Relaxed surfaces of PbPd5 (C2/m)

Miller indices refer to the conventional cell with roughly a = 4.9 Å, b = 8.5 Å, c = 9.5 Å, beta = 100.0°. A slab's termination, or an adsorbate's site, needn't be the most stable one. Unless it was free, the lattice is the bulk crystal's, which may come from another functional.

A (001) slab (2 Pb and 10 Pd atoms), relaxed in RPBE:
12
Lattice="4.9932 0 0 -2.4641 4.3428 0 0 0 21.5239" pbc="T T F"
Pb 0.489 0.839 7.126
Pd 2.997 2.286 7.362
Pd 0.509 3.735 7.362
Pd 2.142 0.848 9.626
Pd -0.319 2.282 9.626
Pd 2.189 3.759 9.624
Pd 3.845 0.859 11.898
Pd 1.334 2.292 11.9
Pd -1.15 3.768 11.898
Pd 3.014 2.315 14.162
Pd 0.526 3.764 14.162
Pb 0.505 0.868 14.398

A (001) slab with H added as an adsorbate (1 H, 6 Pb and 30 Pd atoms), relaxed in RPBE with the first 18 atoms held:
37
Lattice="-7.4574 4.3428 0 -0.0649 -8.6856 0 0 0 21.5239" pbc="T T F"
Pb -7.033 -3.503 5.876
Pb -2.04 -3.503 5.876
Pb -4.504 0.839 5.876
Pd -2.061 -6.4 6.112
Pd -4.549 -4.951 6.112
Pd -4.525 -2.057 6.112
Pd -7.013 -0.608 6.112
Pd -2.02 -0.608 6.112
Pd -6.989 2.286 6.112
Pd -0.384 -6.404 8.376
Pd -2.869 -4.927 8.374
Pd -5.38 -3.495 8.376
Pd -0.387 -3.495 8.376
Pd -2.849 -2.061 8.376
Pd -5.333 -0.584 8.374
Pd -0.34 -0.584 8.374
Pd -2.851 0.848 8.376
Pd -5.313 2.282 8.376
Pd -1.215 -7.836 10.647
Pd -3.723 -6.393 10.643
Pd -6.216 -4.924 10.647
Pd -1.213 -4.93 10.645
Pd -3.689 -3.488 10.645
Pd -1.194 -2.05 10.649
Pd -6.178 -2.035 10.63
Pd -3.664 -0.573 10.664
Pd -6.147 0.874 10.664
Pd -2.056 -6.426 12.918
Pd -4.575 -4.959 12.918
Pd -4.5 -2.029 12.917
Pd -7.001 -0.573 12.917
Pd -1.995 -0.638 12.971
Pd -7.028 2.293 12.971
Pb -2.082 -3.576 13.112
Pb -6.988 -3.425 13.095
Pb -4.497 0.852 13.141
H -0.733 -1.259 13.974

A (001) slab with H added as an adsorbate (1 H, 6 Pb and 30 Pd atoms), relaxed in RPBE with the first 18 atoms held:
37
Lattice="-7.4574 4.3428 0 -0.0649 -8.6856 0 0 0 21.5239" pbc="T T F"
Pb -7.033 -3.503 5.876
Pb -2.04 -3.503 5.876
Pb -4.504 0.839 5.876
Pd -2.061 -6.4 6.112
Pd -4.549 -4.951 6.112
Pd -4.525 -2.057 6.112
Pd -7.013 -0.608 6.112
Pd -2.02 -0.608 6.112
Pd -6.989 2.286 6.112
Pd -0.384 -6.404 8.376
Pd -2.869 -4.927 8.374
Pd -5.38 -3.495 8.376
Pd -0.387 -3.495 8.376
Pd -2.849 -2.061 8.376
Pd -5.333 -0.584 8.374
Pd -0.34 -0.584 8.374
Pd -2.851 0.848 8.376
Pd -5.313 2.282 8.376
Pd -1.218 -7.829 10.644
Pd -3.722 -6.387 10.645
Pd -6.206 -4.917 10.643
Pd -1.21 -4.921 10.644
Pd -1.195 -2.048 10.644
Pd -6.142 0.858 10.644
Pd -3.679 -3.468 10.652
Pd -6.173 -2.055 10.653
Pd -3.691 -0.585 10.652
Pd -2.043 -6.369 12.916
Pd -4.519 -4.882 12.904
Pd -6.965 -0.612 12.904
Pd -2.043 -0.586 12.903
Pd -6.974 2.315 12.914
Pd -4.505 -2.03 13.019
Pb -7.048 -3.501 13.126
Pb -1.984 -3.491 13.125
Pb -4.493 0.909 13.125
H -4.514 -2.016 14.581

A (001) slab with S added as an adsorbate (6 Pb, 30 Pd and 1 S atoms), relaxed in RPBE with the first 18 atoms held:
37
Lattice="-7.4574 4.3428 0 -0.0649 -8.6856 0 0 0 21.5239" pbc="T T F"
Pb -7.033 -3.503 5.876
Pb -2.04 -3.503 5.876
Pb -4.504 0.839 5.876
Pd -2.061 -6.4 6.112
Pd -4.549 -4.951 6.112
Pd -4.525 -2.057 6.112
Pd -7.013 -0.608 6.112
Pd -2.02 -0.608 6.112
Pd -6.989 2.286 6.112
Pd -0.384 -6.404 8.376
Pd -2.869 -4.927 8.374
Pd -5.38 -3.495 8.376
Pd -0.387 -3.495 8.376
Pd -2.849 -2.061 8.376
Pd -5.333 -0.584 8.374
Pd -0.34 -0.584 8.374
Pd -2.851 0.848 8.376
Pd -5.313 2.282 8.376
Pd -3.723 -6.394 10.64
Pd -1.221 -4.934 10.639
Pd -3.689 -3.497 10.639
Pd -6.168 -2.017 10.613
Pd -1.205 -7.847 10.659
Pd -6.23 -4.92 10.659
Pd -1.196 -2.053 10.663
Pd -3.64 -0.565 10.664
Pd -6.153 0.898 10.663
Pd -2.049 -6.445 12.904
Pd -4.595 -4.963 12.903
Pd -4.483 -2.027 12.893
Pd -7.007 -0.556 12.893
Pd -2.055 -0.641 12.988
Pd -7.001 2.24 12.987
Pb -2.098 -3.603 13.132
Pb -6.928 -3.323 13.137
Pb -4.496 0.853 13.138
S -0.497 -0.854 14.716

A (001) slab with S added as an adsorbate (6 Pb, 30 Pd and 1 S atoms), relaxed in RPBE with the first 18 atoms held:
37
Lattice="-7.4574 4.3428 0 -0.0649 -8.6856 0 0 0 21.5239" pbc="T T F"
Pb -7.033 -3.503 5.876
Pb -2.04 -3.503 5.876
Pb -4.504 0.839 5.876
Pd -2.061 -6.4 6.112
Pd -4.549 -4.951 6.112
Pd -4.525 -2.057 6.112
Pd -7.013 -0.608 6.112
Pd -2.02 -0.608 6.112
Pd -6.989 2.286 6.112
Pd -0.384 -6.404 8.376
Pd -2.869 -4.927 8.374
Pd -5.38 -3.495 8.376
Pd -0.387 -3.495 8.376
Pd -2.849 -2.061 8.376
Pd -5.333 -0.584 8.374
Pd -0.34 -0.584 8.374
Pd -2.851 0.848 8.376
Pd -5.313 2.282 8.376
Pd -1.216 -7.85 10.644
Pd -3.719 -6.386 10.636
Pd -6.227 -4.931 10.644
Pd -1.211 -4.93 10.635
Pd -3.691 -3.486 10.635
Pd -6.179 -2.037 10.633
Pd -1.198 -2.057 10.68
Pd -3.657 -0.559 10.659
Pd -6.139 0.887 10.659
Pd -2.047 -6.444 12.899
Pd -4.595 -4.96 12.899
Pd -4.469 -2.015 12.897
Pd -7.005 -0.539 12.897
Pd -1.999 -0.583 12.99
Pd -6.978 2.317 12.99
Pb -6.967 -3.389 13.115
Pb -4.497 0.853 13.14
Pb -2.139 -3.673 13.184
S -1.025 -1.76 14.753
